Relaxed structures from a DFT study of a vacancy of N in Si2N2O (Cmc21)

They can include metastable forms and reference structures, such as a clean host or a free molecule. Learned potentials proposed many of the starting structures, and made any amorphous part.

A periodic cell (N63O32Si64, charge -2, net moment 1 μB), relaxed in HSE06:
159
Lattice="4.4423 8.2515 -9.7118 -4.4423 -8.2515 -9.7118 -13.327 -2.7505 0" pbc="T T T"
N -1.962 -0.686 -18.652
Si -11.758 -3.565 -16.992
Si -10.485 -0.797 -17.05
Si -7.343 -0.826 -17.02
Si -1.583 -0.823 -16.978
O -8.907 -1.132 -16.766
O -13.335 -3.873 -16.733
N -6.407 -2.06 -16.25
N -11.365 -2.068 -16.233
N -2.492 -2.062 -16.213
N -6.945 0.669 -16.245
N -1.974 0.693 -16.24
Si -10.46 -4.666 -14.566
Si -7.308 -4.666 -14.562
Si -11.753 -1.916 -14.575
Si -6.01 -1.923 -14.577
Si -10.458 0.822 -14.583
Si -7.312 0.813 -14.572
Si -1.578 0.847 -14.572
Si -2.866 -1.924 -14.525
O -8.884 -4.345 -14.331
O -4.448 -1.577 -14.349
O -8.881 1.133 -14.329
O -0.001 1.162 -14.345
N -10.827 -6.175 -13.821
N -11.382 -3.423 -13.803
N -6.381 -3.428 -13.815
N -2.48 -3.393 -13.754
N -10.838 -0.676 -13.798
N -6.941 -0.691 -13.813
N -1.961 -0.639 -13.806
N -6.38 2.049 -13.816
N -2.488 2.099 -13.814
Si -10.48 -6.345 -12.147
Si -7.319 -6.327 -12.141
Si -11.777 -3.573 -12.134
Si -5.952 -3.589 -12.144
Si -7.303 -0.85 -12.14
Si -10.453 -0.831 -12.13
Si -1.604 -0.769 -12.125
Si -6.008 1.9 -12.142
Si -2.861 1.96 -12.14
Si -1.543 4.677 -12.149
Si 1.584 4.659 -12.134
Si -2.741 -3.561 -11.977
O -8.897 -6.625 -11.9
O -13.352 -3.856 -11.9
O -4.396 -3.887 -11.929
O -8.88 -1.156 -11.9
O -4.429 1.605 -11.908
O 0.018 4.284 -11.932
N -11.389 -7.613 -11.431
N -10.876 -4.837 -11.385
N -6.922 -4.822 -11.394
N -11.368 -2.073 -11.362
N -6.38 -2.085 -11.385
N -2.604 -1.902 -11.383
N -10.823 0.673 -11.358
N -6.925 0.656 -11.383
N -1.9 0.765 -11.383
N -6.41 3.384 -11.378
N -2.51 3.473 -11.388
N 1.923 6.168 -11.361
Si -15.078 -7.549 -10.207
Si -11.899 -7.431 -9.787
Si -16.193 -10.179 -9.724
Si -6.023 -7.439 -9.715
O -13.47 -7.134 -9.75
Si -10.501 -4.697 -9.713
Si -7.321 -4.682 -9.728
Si -11.74 -1.915 -9.686
Si -6.01 -1.925 -9.712
Si -2.88 -1.911 -9.691
Si -10.452 0.827 -9.683
Si -7.308 0.818 -9.712
Si -1.561 0.857 -9.703
Si -6.032 3.573 -9.712
Si -2.88 3.604 -9.713
Si 1.564 6.317 -9.68
Si -1.569 6.356 -9.712
O -4.46 -7.159 -9.492
O -8.911 -4.419 -9.494
O -8.878 1.159 -9.473
O -4.456 3.895 -9.476
O -4.466 -1.562 -9.42
O 0.017 1.165 -9.447
O -0.001 6.651 -9.403
N -15.339 -8.932 -8.963
N -11.43 -8.921 -8.987
N -10.952 -6.194 -8.975
N -6.936 -6.184 -8.966
N -6.411 -3.436 -8.966
N -2.48 -3.406 -8.996
N -6.966 -0.695 -8.963
N -6.379 2.054 -8.956
N -1.96 4.844 -8.958
N -11.365 -3.42 -8.934
N -10.824 -0.673 -8.913
N -1.963 -0.633 -8.944
N -2.48 2.106 -8.949
N -6.959 4.793 -8.948
N 1.956 4.815 -8.917
Si -2.837 -3.577 -7.364
Si -10.503 -6.338 -7.317
Si -7.331 -6.322 -7.3
Si -11.75 -3.56 -7.258
Si -5.993 -3.586 -7.303
Si -7.311 -0.829 -7.286
Si -1.574 -0.818 -7.288
Si -6.01 1.928 -7.285
Si -2.86 1.935 -7.279
Si -1.576 4.688 -7.288
Si -10.46 -0.811 -7.224
Si 1.583 4.671 -7.23
O -8.914 -6.632 -7.111
O -4.427 -3.889 -7.057
O -13.324 -3.866 -7.043
O -8.88 -1.133 -7.019
O -4.434 1.622 -7.045
O -0.005 4.369 -7.044
N -15.285 -7.564 -6.527
N -10.85 -4.836 -6.531
N -6.939 -4.817 -6.541
N -11.358 -2.071 -6.475
N -6.382 -2.077 -6.548
N -2.47 -2.075 -6.532
N -6.92 0.678 -6.539
N -1.944 0.692 -6.517
N -6.399 3.431 -6.524
N -2.492 3.443 -6.524
N -10.851 0.676 -6.446
Si -10.466 -4.686 -4.859
Si -7.313 -4.657 -4.868
Si -5.988 -1.927 -4.884
Si -2.843 -1.939 -4.871
Si -7.302 0.825 -4.865
Si -11.726 -1.907 -4.779
Si -1.562 0.826 -4.846
Si -10.466 0.824 -4.731
O -8.89 -4.359 -4.642
O -4.417 -1.635 -4.637
O -8.865 1.131 -4.635
O 0.006 1.135 -4.594
N -11.394 -3.464 -4.094
N -6.384 -3.421 -4.109
N -2.461 -3.429 -4.084
N -6.866 -0.669 -4.133
N -1.956 -0.682 -4.094
N -2.497 2.071 -4.1
N -10.828 -0.682 -3.98
Si -7.267 -0.89 -2.473
Si -11.765 -3.61 -2.418
Si -1.588 -0.844 -2.422
O -8.748 -1.499 -2.347
O -13.349 -3.941 -2.194
Si -10.286 -0.849 -2.248
N -11.354 -2.153 -1.66
N -6.259 -2.054 -1.688
N -1.977 0.663 -1.672

A periodic cell (N63O32Si64, charge -1), relaxed in HSE06:
159
Lattice="4.4423 8.2515 -9.7118 -4.4423 -8.2515 -9.7118 -13.327 -2.7505 0" pbc="T T T"
N -1.947 -0.683 -18.669
Si -11.777 -3.622 -16.989
Si -7.234 -0.891 -17.043
Si -1.596 -0.846 -16.992
O -8.725 -1.493 -16.914
O -13.356 -3.938 -16.755
Si -10.271 -0.928 -16.806
N -6.243 -2.057 -16.256
N -6.947 0.644 -16.296
N -11.375 -2.152 -16.222
N -2.521 -2.088 -16.219
N -1.988 0.658 -16.236
Si -10.563 0.758 -15.032
Si -10.468 -4.679 -14.567
Si -7.321 -4.646 -14.568
Si -11.782 -1.949 -14.576
Si -6.001 -1.901 -14.568
Si -7.41 0.826 -14.644
Si -1.604 0.803 -14.565
O -8.987 1.157 -14.613
Si -2.877 -1.943 -14.536
O -0.036 1.091 -14.351
O -8.897 -4.347 -14.333
O -4.438 -1.606 -14.252
N -6.971 -0.665 -13.852
N -10.948 -0.626 -13.893
N -10.824 -6.191 -13.81
N -11.394 -3.449 -13.802
N -6.402 -3.406 -13.81
N -2.486 -3.442 -13.767
N -1.966 -0.696 -13.786
N -6.49 2.064 -13.831
N -2.508 2.063 -13.818
Si -10.504 -0.775 -12.241
Si -7.346 -0.824 -12.176
Si -6.057 1.917 -12.169
Si -1.557 4.666 -12.162
Si 1.599 4.679 -12.232
Si -10.454 -6.32 -12.138
Si -7.307 -6.314 -12.132
Si -11.759 -3.563 -12.135
Si -6.024 -3.562 -12.139
Si -2.864 -3.585 -12.084
Si -1.585 -0.832 -12.111
Si -2.893 1.926 -12.149
O -8.926 -1.126 -12.003
O -8.88 -6.633 -11.896
O -13.333 -3.875 -11.876
O -4.451 -3.875 -11.887
O -4.474 1.617 -11.949
O 0.016 4.364 -11.938
N -11.375 -7.564 -11.391
N -10.836 -4.811 -11.383
N -6.939 -4.807 -11.377
N -6.419 -2.057 -11.389
N -11.377 -2.043 -11.412
N -10.838 0.696 -11.409
N -6.953 0.67 -11.397
N -1.981 0.683 -11.38
N -6.407 3.42 -11.385
N -2.492 3.431 -11.395
N 1.973 6.178 -11.408
N -15.302 -7.581 -11.287
N -2.472 -2.086 -11.327
Si -11.74 -7.427 -9.715
Si -5.999 -7.42 -9.699
Si -10.463 -4.658 -9.713
Si -7.316 -4.67 -9.705
Si -11.756 -1.903 -9.739
Si -6.01 -1.927 -9.717
Si -10.454 0.824 -9.742
Si -7.307 0.816 -9.721
Si -1.582 0.849 -9.716
Si -6.019 3.57 -9.714
Si -2.869 3.596 -9.723
Si -1.537 6.322 -9.746
Si 1.605 6.313 -9.738
Si -16.166 -10.154 -9.626
Si -14.903 -7.443 -9.591
Si -2.845 -1.941 -9.643
O -8.889 -4.345 -9.469
O -4.434 -1.638 -9.474
O -8.879 1.127 -9.487
O -0.004 1.166 -9.503
O -4.445 3.901 -9.495
O 0.033 6.616 -9.505
O -13.309 -7.142 -9.439
O -4.43 -7.1 -9.439
N -11.294 -8.92 -8.989
N -10.837 -6.165 -8.967
N -6.941 -6.182 -8.952
N -11.389 -3.411 -8.961
N -6.396 -3.429 -8.952
N -10.841 -0.67 -8.958
N -6.924 -0.683 -8.956
N -6.381 2.055 -8.96
N -2.492 2.098 -8.956
N -1.937 4.831 -8.967
N 1.986 4.823 -8.953
N -1.959 -0.64 -8.942
N -6.948 4.793 -8.943
N -15.256 -8.933 -8.807
N -2.433 -3.409 -8.82
Si -10.48 -6.333 -7.298
Si -7.329 -6.334 -7.285
Si -11.778 -3.565 -7.287
Si -6.01 -3.584 -7.277
Si -10.457 -0.827 -7.286
Si -7.308 -0.838 -7.286
Si -1.597 -0.756 -7.267
Si -6.008 1.904 -7.286
Si -2.864 1.964 -7.282
Si -1.534 4.671 -7.297
Si 1.588 4.656 -7.287
Si -2.849 -3.513 -7.095
O -8.884 -1.153 -7.062
O 0.025 4.274 -7.086
O -8.905 -6.636 -7.048
O -13.352 -3.869 -7.041
O -4.449 -3.898 -7.021
O -4.43 1.609 -7.046
N -10.875 -4.828 -6.533
N -6.952 -4.826 -6.533
N -11.374 -2.067 -6.512
N -6.395 -2.076 -6.522
N -2.613 -1.89 -6.52
N -10.82 0.673 -6.507
N -6.929 0.664 -6.526
N -1.9 0.769 -6.524
N -6.409 3.392 -6.521
N -2.508 3.476 -6.531
Si -10.502 -4.684 -4.858
Si -7.335 -4.684 -4.864
Si -7.311 0.824 -4.855
Si -11.742 -1.909 -4.833
Si -6.022 -1.923 -4.849
Si -2.887 -1.89 -4.826
Si -10.451 0.825 -4.83
Si -1.559 0.867 -4.844
O -8.917 -4.402 -4.626
O -4.471 -1.57 -4.556
O -8.88 1.163 -4.614
O 0.016 1.174 -4.589
N -2.485 -3.421 -4.176
N -11.372 -3.414 -4.077
N -6.416 -3.437 -4.112
N -10.823 -0.672 -4.054
N -6.967 -0.688 -4.103
N -1.956 -0.631 -4.088
N -2.486 2.107 -4.091
Si -11.747 -3.556 -2.398
Si -10.459 -0.814 -2.368
Si -7.313 -0.824 -2.426
Si -1.567 -0.808 -2.429
O -13.321 -3.861 -2.18
O -8.881 -1.126 -2.154
N -6.381 -2.075 -1.695
N -1.94 0.698 -1.659
N -11.354 -2.067 -1.607

A periodic cell (N63O32Si64, charge +1), relaxed in HSE06:
159
Lattice="4.4423 8.2515 -9.7118 -4.4423 -8.2515 -9.7118 -13.327 -2.7505 0" pbc="T T T"
N -1.948 -0.677 -18.667
Si -11.753 -3.577 -16.992
Si -10.47 -0.826 -16.993
Si -7.334 -0.832 -16.996
Si -1.567 -0.824 -16.997
O -13.325 -3.909 -16.752
O -8.896 -1.156 -16.744
N -11.391 -2.067 -16.236
N -6.414 -2.097 -16.209
N -2.502 -2.065 -16.242
N -6.929 0.661 -16.234
N -1.948 0.683 -16.247
Si -10.44 -4.653 -14.56
Si -7.314 -4.673 -14.555
Si -2.85 -1.955 -14.571
Si -11.769 -1.923 -14.566
Si -6.03 -1.904 -14.567
Si -10.469 0.828 -14.566
Si -7.324 0.826 -14.572
Si -1.59 0.827 -14.571
O -8.847 -4.275 -14.287
O -4.465 -1.784 -14.282
O -8.89 1.123 -14.321
O -0.016 1.116 -14.317
N -10.79 -6.174 -13.821
N -11.371 -3.426 -13.807
N -2.433 -3.439 -13.821
N -10.856 -0.675 -13.809
N -6.956 -0.709 -13.803
N -2.004 -0.673 -13.811
N -6.392 2.052 -13.811
N -2.498 2.074 -13.813
Si -6.052 -3.575 -12.186
Si -2.87 -3.588 -12.172
Si -10.451 -6.328 -12.14
Si -7.304 -6.336 -12.131
O -4.481 -3.906 -12.11
Si -11.77 -3.581 -12.14
Si -10.483 -0.826 -12.138
Si -7.342 -0.816 -12.125
Si -1.595 -0.832 -12.143
Si -6.013 1.922 -12.138
Si -2.872 1.924 -12.141
Si -1.574 4.673 -12.143
Si 1.57 4.681 -12.14
O -8.873 -6.645 -11.913
O -13.346 -3.906 -11.926
O -8.906 -1.148 -11.903
O -4.443 1.6 -11.901
O -0.001 4.36 -11.905
N -15.323 -7.584 -11.38
N -11.363 -7.574 -11.383
N -10.843 -4.824 -11.386
N -6.949 -4.807 -11.408
N -11.397 -2.074 -11.383
N -6.415 -2.084 -11.418
N -2.518 -2.085 -11.395
N -10.839 0.684 -11.383
N -6.938 0.677 -11.382
N -1.959 0.675 -11.379
N -6.392 3.425 -11.382
N -2.49 3.428 -11.38
N 1.946 6.188 -11.383
Si -16.194 -10.178 -9.712
Si -14.912 -7.426 -9.714
Si -11.759 -7.427 -9.716
Si -6.008 -7.423 -9.709
Si -10.469 -4.676 -9.714
Si -7.323 -4.667 -9.716
Si -11.76 -1.924 -9.709
Si -6.022 -1.93 -9.726
Si -2.874 -1.926 -9.718
Si -10.454 0.828 -9.714
Si -7.31 0.833 -9.706
Si -1.574 0.828 -9.71
Si -6.011 3.58 -9.711
Si -2.869 3.58 -9.712
Si -1.571 6.33 -9.715
Si 1.573 6.331 -9.711
O -13.334 -7.114 -9.496
O -4.439 -7.103 -9.471
O -8.893 -4.356 -9.488
O -4.452 -1.612 -9.51
O -8.881 1.149 -9.473
O -0.004 1.143 -9.464
O -4.439 3.901 -9.47
O -0.001 6.646 -9.466
N -15.278 -8.932 -8.953
N -10.842 -6.185 -8.955
N -6.938 -6.175 -8.97
N -11.382 -3.433 -8.956
N -6.393 -3.431 -8.968
N -2.497 -3.428 -8.956
N -10.831 -0.682 -8.96
N -6.936 -0.685 -8.97
N -1.961 -0.679 -8.957
N -6.378 2.07 -8.951
N -6.935 4.819 -8.952
N 1.954 4.824 -8.956
N -11.38 -8.937 -8.947
N -2.482 2.082 -8.941
N -1.947 4.824 -8.947
Si -10.457 -6.336 -7.287
Si -7.314 -6.327 -7.293
Si -11.753 -3.583 -7.284
Si -6.015 -3.579 -7.289
Si -2.872 -3.575 -7.284
Si -10.445 -0.833 -7.292
Si -7.3 -0.827 -7.29
Si -1.57 -0.83 -7.287
Si -5.997 1.933 -7.28
Si -2.849 1.924 -7.273
Si -1.548 4.67 -7.292
Si 1.592 4.67 -7.287
O -8.885 -6.656 -7.054
O -4.444 -3.898 -7.054
O -8.872 -1.141 -7.051
O -13.327 -3.895 -7.045
O -4.421 1.641 -7.018
O 0.015 4.361 -7.034
N -15.278 -7.568 -6.527
N -10.841 -4.835 -6.527
N -6.941 -4.82 -6.536
N -11.363 -2.077 -6.53
N -6.384 -2.072 -6.534
N -2.494 -2.066 -6.528
N -10.815 0.677 -6.534
N -6.906 0.679 -6.535
N -1.934 0.683 -6.523
N -6.364 3.445 -6.52
N -2.451 3.441 -6.491
Si -10.458 -4.685 -4.858
Si -7.315 -4.672 -4.861
Si -11.731 -1.929 -4.859
Si -6.01 -1.925 -4.86
Si -2.869 -1.914 -4.856
Si -10.414 0.813 -4.867
Si -7.277 0.829 -4.863
Si -1.539 0.829 -4.859
O -8.888 -4.365 -4.62
O -4.439 -1.603 -4.617
O -8.848 1.148 -4.628
O 0.024 1.155 -4.614
N -11.376 -3.44 -4.101
N -6.395 -3.43 -4.103
N -2.485 -3.417 -4.097
N -10.807 -0.687 -4.105
N -6.921 -0.677 -4.1
N -1.955 -0.659 -4.097
N -2.443 2.11 -4.087
Si -11.753 -3.583 -2.429
Si -10.458 -0.832 -2.427
Si -7.309 -0.826 -2.431
Si -1.568 -0.827 -2.426
O -13.326 -3.9 -2.194
O -8.883 -1.121 -2.178
N -11.374 -2.078 -1.672
N -6.397 -2.074 -1.67
N -1.935 0.686 -1.671

A periodic cell (N63O32Si64, charge +2, net moment 1 μB), relaxed in HSE06:
159
Lattice="4.4423 8.2515 -9.7118 -4.4423 -8.2515 -9.7118 -13.327 -2.7505 0" pbc="T T T"
N -1.987 -0.68 -18.697
Si -1.621 -0.87 -17.044
Si -7.293 -0.839 -16.981
Si -10.37 -0.695 -17.019
O -13.356 -4.088 -16.922
O -8.896 -1.199 -16.697
N -1.923 0.647 -16.285
N -6.392 -2.078 -16.223
N -2.527 -2.081 -16.245
N -6.947 0.675 -16.241
Si -10.465 -4.682 -14.565
Si -7.314 -4.674 -14.569
Si -2.874 -1.923 -14.568
Si -7.301 0.836 -14.566
Si -1.562 0.812 -14.618
Si -11.714 -1.872 -14.496
Si -6.011 -1.916 -14.549
Si -10.443 0.879 -14.539
O 0.049 1.167 -14.541
O -8.897 -4.359 -14.366
O -4.44 -1.589 -14.308
O -8.875 1.176 -14.338
N -10.848 -6.175 -13.799
N -11.357 -3.401 -13.843
N -6.406 -3.422 -13.805
N -2.499 -3.429 -13.813
N -6.929 -0.66 -13.79
N -1.908 -0.685 -13.839
N -10.797 -0.644 -13.791
N -6.381 2.073 -13.815
N -2.444 2.056 -13.828
Si -1.554 -0.838 -12.157
Si -5.983 1.923 -12.158
Si -2.84 1.906 -12.156
Si -10.453 -6.339 -12.128
Si -7.312 -6.322 -12.142
Si -11.733 -3.579 -12.139
Si -6.023 -3.566 -12.133
Si -2.882 -3.575 -12.144
Si -10.43 -0.809 -12.101
Si -7.288 -0.797 -12.114
Si -1.576 4.675 -12.147
Si 1.557 4.689 -12.138
O -8.882 -6.659 -11.903
O -13.303 -3.898 -11.938
O -4.451 -3.883 -11.894
O -8.862 -1.096 -11.861
O -4.417 1.591 -11.916
O -0.007 4.361 -11.896
N -15.295 -7.575 -11.376
N -11.391 -7.574 -11.372
N -10.817 -4.82 -11.39
N -6.946 -4.809 -11.386
N -11.354 -2.071 -11.395
N -2.481 -2.071 -11.39
N -6.383 -2.049 -11.372
N -10.852 0.692 -11.381
N -1.923 0.666 -11.399
N -6.351 3.44 -11.413
N -2.478 3.415 -11.397
N 1.936 6.191 -11.39
N -6.915 0.724 -11.336
Si -5.946 3.637 -9.788
Si -16.226 -10.168 -9.701
Si -14.917 -7.402 -9.719
Si -11.767 -7.429 -9.701
Si -6.033 -7.42 -9.72
Si -10.451 -4.68 -9.71
Si -7.315 -4.658 -9.715
Si -11.736 -1.936 -9.714
Si -6.005 -1.893 -9.704
Si -2.865 -1.908 -9.72
Si -10.515 0.834 -9.705
Si -1.538 0.807 -9.729
Si -7.386 0.863 -9.69
Si -2.807 3.551 -9.723
Si -1.596 6.325 -9.712
Si 1.529 6.332 -9.73
O -8.885 -4.355 -9.462
O -4.433 -1.58 -9.466
O 0.025 1.133 -9.496
O -8.942 1.178 -9.458
O -4.401 3.797 -9.459
O -0.032 6.669 -9.481
O -13.347 -7.129 -9.439
O -4.457 -7.135 -9.429
N -10.838 -6.188 -8.955
N -6.934 -6.168 -8.967
N -11.369 -3.437 -8.957
N -6.406 -3.399 -8.954
N -2.509 -3.423 -8.954
N -10.837 -0.681 -8.959
N -1.926 -0.687 -8.958
N -2.426 2.062 -8.965
N -6.908 4.824 -8.99
N 1.898 4.827 -8.956
N -15.303 -8.929 -8.923
N -11.415 -8.946 -8.945
N -6.898 -0.606 -8.934
N -1.953 4.82 -8.949
N -6.665 2.284 -8.794
Si -7.46 3.826 -7.747
Si -10.448 -6.335 -7.286
Si -7.312 -6.342 -7.303
Si -11.743 -3.587 -7.284
Si -6.031 -3.583 -7.286
Si -2.907 -3.542 -7.291
Si -10.463 -0.829 -7.287
Si -7.313 -0.841 -7.272
Si -1.549 -0.832 -7.285
Si -2.811 1.908 -7.304
Si -1.583 4.665 -7.276
Si 1.541 4.658 -7.281
O -4.396 1.519 -7.179
Si -5.949 1.838 -7.213
O -8.885 -1.137 -7.063
O -8.879 -6.68 -7.049
O -13.312 -3.922 -7.042
O -4.456 -3.906 -7.041
O -0.021 4.328 -7.023
N -15.293 -7.548 -6.506
N -10.814 -4.827 -6.529
N -6.934 -4.841 -6.535
N -11.375 -2.075 -6.53
N -6.398 -2.081 -6.522
N -2.495 -2.063 -6.526
N -6.915 0.647 -6.491
N -10.839 0.679 -6.533
N -1.917 0.675 -6.524
N -6.389 3.363 -6.518
N -2.514 3.42 -6.534
Si -10.44 -4.669 -4.859
Si -7.296 -4.683 -4.863
Si -11.75 -1.921 -4.859
Si -6.02 -1.923 -4.85
Si -2.879 -1.899 -4.853
Si -10.466 0.828 -4.859
Si -7.324 0.817 -4.825
Si -1.559 0.833 -4.849
O -8.866 -4.379 -4.603
O -4.45 -1.583 -4.622
O 0.01 1.15 -4.6
O -8.892 1.157 -4.63
N -11.365 -3.426 -4.1
N -6.382 -3.436 -4.106
N -2.507 -3.413 -4.097
N -10.831 -0.678 -4.098
N -6.949 -0.688 -4.083
N -1.94 -0.675 -4.098
N -2.496 2.074 -4.104
Si -11.759 -3.568 -2.439
Si -10.465 -0.826 -2.427
Si -7.328 -0.834 -2.415
Si -1.567 -0.824 -2.427
O -13.32 -3.913 -2.176
O -8.899 -1.145 -2.165
N -11.386 -2.068 -1.654
N -6.415 -2.082 -1.667
N -1.931 0.692 -1.682

A periodic cell (N63O32Si64, charge +3), relaxed in HSE06:
159
Lattice="4.4423 8.2515 -9.7118 -4.4423 -8.2515 -9.7118 -13.327 -2.7505 0" pbc="T T T"
N -1.969 -0.69 -18.71
Si -1.619 -0.87 -17.053
O -13.355 -4.076 -16.909
Si -7.164 -0.86 -16.95
O -8.794 -1.16 -16.792
N -2.536 -2.078 -16.263
N -1.931 0.646 -16.284
N -6.323 -2.107 -16.191
N -6.897 0.666 -16.213
Si -7.339 -4.675 -14.555
Si -2.865 -1.922 -14.587
Si -1.62 0.818 -14.615
Si -10.411 0.857 -14.619
Si -10.486 -4.692 -14.541
Si -5.982 -1.94 -14.512
Si -7.269 0.822 -14.54
O 0.004 1.21 -14.505
O -8.926 -4.335 -14.341
O -4.419 -1.592 -14.27
O -8.853 1.112 -14.326
Si -11.861 -1.874 -14.083
N -10.867 -6.179 -13.762
N -11.428 -3.447 -13.78
N -6.408 -3.44 -13.786
N -2.502 -3.428 -13.845
N -10.779 -0.664 -13.81
N -6.896 -0.672 -13.771
N -1.896 -0.688 -13.844
N -6.38 2.084 -13.801
N -2.488 2.062 -13.828
Si -2.902 -3.549 -12.19
Si -1.577 -0.827 -12.155
Si 1.574 4.674 -12.179
Si -10.487 -6.362 -12.089
Si -7.349 -6.34 -12.132
Si -11.761 -3.636 -12.069
Si -6.028 -3.592 -12.116
Si -10.382 -0.799 -12.097
Si -7.257 -0.805 -12.098
Si -5.99 1.938 -12.142
Si -2.857 1.924 -12.149
Si -1.565 4.674 -12.149
O -8.92 -6.698 -11.862
O -13.335 -3.919 -11.87
O -4.448 -3.923 -11.895
O -8.835 -1.125 -11.853
O -4.426 1.609 -11.887
O 0.008 4.346 -11.931
N -15.229 -7.52 -11.458
N -6.976 -4.821 -11.377
N -11.385 -2.062 -11.439
N -6.369 -2.066 -11.358
N -2.531 -2.049 -11.416
N -10.832 0.687 -11.397
N -1.926 0.683 -11.409
N -2.472 3.425 -11.39
N -6.362 3.455 -11.403
N 1.95 6.17 -11.417
N -11.496 -7.562 -11.314
N -10.822 -4.843 -11.345
N -6.908 0.722 -11.325
Si -15.042 -7.386 -9.808
Si -5.948 3.653 -9.779
Si 1.563 6.315 -9.751
Si -16.237 -10.165 -9.69
Si -6.035 -7.426 -9.73
Si -10.46 -4.681 -9.673
Si -7.32 -4.665 -9.7
Si -11.75 -1.917 -9.723
Si -6.014 -1.895 -9.688
Si -2.894 -1.865 -9.743
Si -10.5 0.834 -9.714
Si -1.546 0.829 -9.736
Si -7.379 0.867 -9.679
Si -2.81 3.562 -9.717
Si -1.548 6.301 -9.712
Si -11.755 -7.471 -9.62
O -8.935 1.184 -9.463
O 0.018 1.163 -9.513
O -4.401 3.821 -9.457
O 0.007 6.649 -9.496
O -4.466 -7.127 -9.432
O -8.895 -4.383 -9.421
O -4.45 -1.549 -9.449
O -13.443 -7.388 -9.066
N -15.329 -8.887 -9.005
N -6.932 -6.176 -8.966
N -11.385 -3.422 -8.967
N -2.53 -3.39 -9.001
N -10.819 -0.687 -8.976
N -1.928 -0.671 -8.978
N -2.44 2.07 -8.962
N -6.907 4.836 -8.977
N 1.912 4.816 -8.967
N -11.311 -8.954 -8.914
N -10.908 -6.174 -8.914
N -6.402 -3.406 -8.943
N -6.908 -0.607 -8.924
N -1.934 4.814 -8.936
N -6.666 2.294 -8.78
Si -14.305 -8.448 -7.742
Si -7.463 3.83 -7.74
Si -10.445 -6.315 -7.254
Si -7.304 -6.333 -7.305
Si -11.763 -3.573 -7.286
Si -6.008 -3.587 -7.275
Si -2.891 -3.531 -7.314
Si -10.454 -0.836 -7.293
Si -7.311 -0.849 -7.26
Si -1.565 -0.815 -7.298
Si -2.825 1.915 -7.3
Si -1.558 4.635 -7.264
Si 1.553 4.649 -7.292
O -4.408 1.528 -7.164
Si -5.961 1.841 -7.196
O -8.876 -6.653 -7.061
O -13.329 -3.924 -7.061
O -8.882 -1.163 -7.054
O -4.428 -3.933 -7.044
O 0 4.279 -7.03
N -15.151 -7.497 -6.617
N -2.524 -2.04 -6.556
N -10.833 -4.811 -6.519
N -6.922 -4.84 -6.529
N -11.396 -2.064 -6.538
N -6.38 -2.081 -6.513
N -6.92 0.642 -6.474
N -10.812 0.68 -6.549
N -1.924 0.685 -6.529
N -6.411 3.363 -6.491
N -2.528 3.423 -6.52
Si -7.314 -4.669 -4.864
Si -11.776 -1.913 -4.866
Si -2.875 -1.91 -4.874
Si -10.462 0.822 -4.872
Si -10.455 -4.652 -4.849
Si -6.013 -1.922 -4.836
Si -7.329 0.811 -4.809
Si -1.58 0.835 -4.85
O -8.881 -4.352 -4.613
O -4.442 -1.603 -4.6
O -8.895 1.148 -4.609
O -0.013 1.169 -4.6
N -2.492 -3.45 -4.153
N -11.386 -3.415 -4.098
N -6.391 -3.434 -4.101
N -10.839 -0.68 -4.111
N -6.938 -0.683 -4.052
N -1.937 -0.687 -4.114
N -2.545 2.06 -4.098
Si -11.772 -3.555 -2.434
Si -10.468 -0.84 -2.448
Si -7.346 -0.849 -2.392
Si -1.57 -0.828 -2.442
O -13.328 -3.909 -2.172
O -8.913 -1.185 -2.158
N -6.4 -2.08 -1.658
N -11.411 -2.048 -1.655
N -1.95 0.681 -1.688
